Relaxed crystal structures

Tl4HfS4 (P-1), relaxed in r2SCAN+rVV10:
{"group": "P-1", "cell": {"a": 9.031, "b": 9.027, "c": 15.43, "alpha": 103.78, "beta": 104.9, "gamma": 90.17}, "sites": [["Tl", "2i", 0.0522, 0.5816, 0.8005], ["Tl", "2i", 0.2203, 0.2245, 0.4001], ["Tl", "2i", 0.2246, 0.5873, 0.598], ["Tl", "2i", 0.2288, 0.9475, 0.796], ["Tl", "2i", 0.2289, 0.4011, 0.9933], ["Tl", "2i", 0.3797, 0.5952, 0.3921], ["Tl", "2i", 0.3912, 0.2061, 0.1938], ["Tl", "2i", 0.3947, 0.7798, 0.9996], ["Tl", "2i", 0.4155, 0.9602, 0.599], ["Tl", "2i", 0.4203, 0.4011, 0.7998], ["Hf", "1a", 0, 0, 0], ["Hf", "2i", 0.0174, 0.1808, 0.5996], ["Hf", "2i", 0.1719, 0.8098, 0.199], ["S", "2i", 0.0594, 0.5525, 0.4034], ["S", "2i", 0.0673, 0.8937, 0.578], ["S", "2i", 0.0707, 0.7332, 0.021], ["S", "2i", 0.0873, 0.0816, 0.1781], ["S", "2i", 0.0972, 0.2344, 0.7766], ["S", "2i", 0.2357, 0.5389, 0.195], ["S", "2i", 0.25, 0.8869, 0.3773], ["S", "2i", 0.2726, 0.071, 0.9972], ["S", "2i", 0.2885, 0.2495, 0.6035], ["S", "2i", 0.44, 0.8808, 0.1971]]}

Tl4TiS4 (P21/m), relaxed in r2SCAN+rVV10:
{"group": "P2_1/m", "cell": {"a": 6.916, "b": 7.886, "c": 9.43, "beta": 102.73}, "sites": [["Tl", "2e", 0.0297, 0.25, 0.4914], ["Tl", "2e", 0.6514, 0.25, 0.6824], ["Tl", "4f", 0.1672, 0.0314, 0.8894], ["Ti", "2e", 0.4971, 0.25, 0.2425], ["S", "2e", 0.1682, 0.25, 0.2254], ["S", "2e", 0.5677, 0.25, 0.0158], ["S", "4f", 0.3468, 0.5229, 0.6378]]}

Tl4TiS4 (P-1), relaxed in r2SCAN+rVV10:
{"group": "P-1", "cell": {"a": 6.512, "b": 8.442, "c": 9.81, "alpha": 102.63, "beta": 99.4, "gamma": 74.49}, "sites": [["Tl", "2i", -0.0971, 0.3419, 0.5413], ["Tl", "2i", 0.6729, 0.082, 0.6839], ["Tl", "2i", 0.1475, 0.1112, 0.9232], ["Tl", "2i", 0.2112, 0.5182, 0.9042], ["Ti", "2i", 0.4977, 0.2694, 0.249], ["S", "2i", 0.1558, 0.2671, 0.2573], ["S", "2i", 0.5763, 0.2033, 0.0206], ["S", "2i", 0.425, 0.4806, 0.6615], ["S", "2i", 0.2931, 0.9387, 0.6403]]}

Tl4HfS4 (P21/c), relaxed in r2SCAN+rVV10:
{"group": "P2_1/c", "cell": {"a": 8.387, "b": 8.244, "c": 15.372, "beta": 103.48}, "sites": [["Tl", "4e", 0.027, 0.0051, 0.123], ["Tl", "4e", 0.1964, 0.1035, 0.6309], ["Tl", "4e", 0.3918, 0.7022, 0.3602], ["Tl", "4e", 0.3979, 0.6749, 0.6116], ["Hf", "4e", 0.2058, 0.1099, 0.3777], ["S", "4e", 0.0534, 0.68, 0.2177], ["S", "4e", 0.172, 0.6217, 0.9653], ["S", "4e", 0.298, 0.1585, 0.9665], ["S", "4e", 0.4037, 0.0491, 0.2944]]}

Tl4TiS4 (P-1), relaxed in r2SCAN+rVV10:
{"group": "P-1", "cell": {"a": 8.893, "b": 8.899, "c": 15.119, "alpha": 103.73, "beta": 104.25, "gamma": 90.08}, "sites": [["Tl", "2i", 0.0521, 0.5789, 0.8015], ["Tl", "2i", 0.2136, 0.2246, 0.3976], ["Tl", "2i", 0.225, 0.5873, 0.5989], ["Tl", "2i", 0.2277, 0.9448, 0.7931], ["Tl", "2i", 0.2232, 0.3993, 0.9886], ["Tl", "2i", 0.3789, 0.6003, 0.3892], ["Tl", "2i", 0.3872, 0.212, 0.1933], ["Tl", "2i", 0.3944, 0.7808, 1.0006], ["Tl", "2i", 0.4147, 0.9554, 0.5933], ["Tl", "2i", 0.4183, 0.3944, 0.8012], ["Ti", "1a", 0, 0, 0], ["Ti", "2i", 0.0184, 0.1792, 0.5994], ["Ti", "2i", 0.1713, 0.8144, 0.1985], ["S", "2i", 0.0587, 0.5632, 0.4037], ["S", "2i", 0.0682, 0.8972, 0.5742], ["S", "2i", 0.0731, 0.7426, 0.0238], ["S", "2i", 0.083, 0.0809, 0.1744], ["S", "2i", 0.0902, 0.2282, 0.7724], ["S", "2i", 0.2324, 0.5514, 0.1911], ["S", "2i", 0.2404, 0.8888, 0.3729], ["S", "2i", 0.2654, 0.0707, 0.9957], ["S", "2i", 0.2809, 0.2458, 0.6031], ["S", "2i", 0.4312, 0.8879, 0.2005]]}

In4TiS4 (P21/c), relaxed in r2SCAN+rVV10:
{"group": "P2_1/c", "cell": {"a": 8.094, "b": 8, "c": 15.431, "beta": 105.96}, "sites": [["In", "4e", 0.0452, -0.0136, 0.1325], ["In", "4e", 0.1754, 0.1131, 0.6243], ["In", "4e", 0.3996, 0.7134, 0.3574], ["In", "4e", 0.4152, 0.6667, 0.6097], ["Ti", "4e", 0.2101, 0.1083, 0.3818], ["S", "4e", 0.0548, 0.6616, 0.2137], ["S", "4e", 0.1855, 0.6185, 0.9671], ["S", "4e", 0.2997, 0.1586, 0.961], ["S", "4e", 0.4017, 0.0515, 0.3051]]}

Tl4TiS4 (P-43m), relaxed in r2SCAN+rVV10:
{"group": "P-43m", "cell": {"a": 6.325}, "sites": [["Tl", "4e", 0.7064, 0.7064, 0.7064], ["Ti", "1a", 0, 0, 0], ["S", "4e", 0.2062, 0.2062, 0.2062]]}

Tl4HfSe4 (P-1), relaxed in r2SCAN+rVV10:
{"group": "P-1", "cell": {"a": 9.292, "b": 9.28, "c": 16.019, "alpha": 104.11, "beta": 105.08, "gamma": 90.3}, "sites": [["Tl", "2i", 0.0581, 0.585, 0.8016], ["Tl", "2i", 0.2255, 0.2256, 0.3999], ["Tl", "2i", 0.2312, 0.5884, 0.5969], ["Tl", "2i", 0.2292, 0.9433, 0.7952], ["Tl", "2i", 0.2356, 0.4022, 0.9926], ["Tl", "2i", 0.3819, 0.5891, 0.3916], ["Tl", "2i", 0.3974, 0.2069, 0.1941], ["Tl", "2i", 0.3951, 0.7751, 0.9984], ["Tl", "2i", 0.4153, 0.9563, 0.5988], ["Tl", "2i", 0.4207, 0.4098, 0.8015], ["Hf", "1a", 0, 0, 0], ["Hf", "2i", 0.0182, 0.185, 0.5998], ["Hf", "2i", 0.1756, 0.8063, 0.1991], ["Se", "2i", 0.0581, 0.5417, 0.4013], ["Se", "2i", 0.0674, 0.8921, 0.5799], ["Se", "2i", 0.0694, 0.7264, 0.0191], ["Se", "2i", 0.0912, 0.0852, 0.1806], ["Se", "2i", 0.1003, 0.2375, 0.7785], ["Se", "2i", 0.2387, 0.529, 0.1941], ["Se", "2i", 0.2565, 0.8847, 0.3798], ["Se", "2i", 0.2781, 0.0716, 0.9964], ["Se", "2i", 0.2951, 0.2549, 0.6037], ["Se", "2i", 0.4491, 0.8785, 0.1967]]}
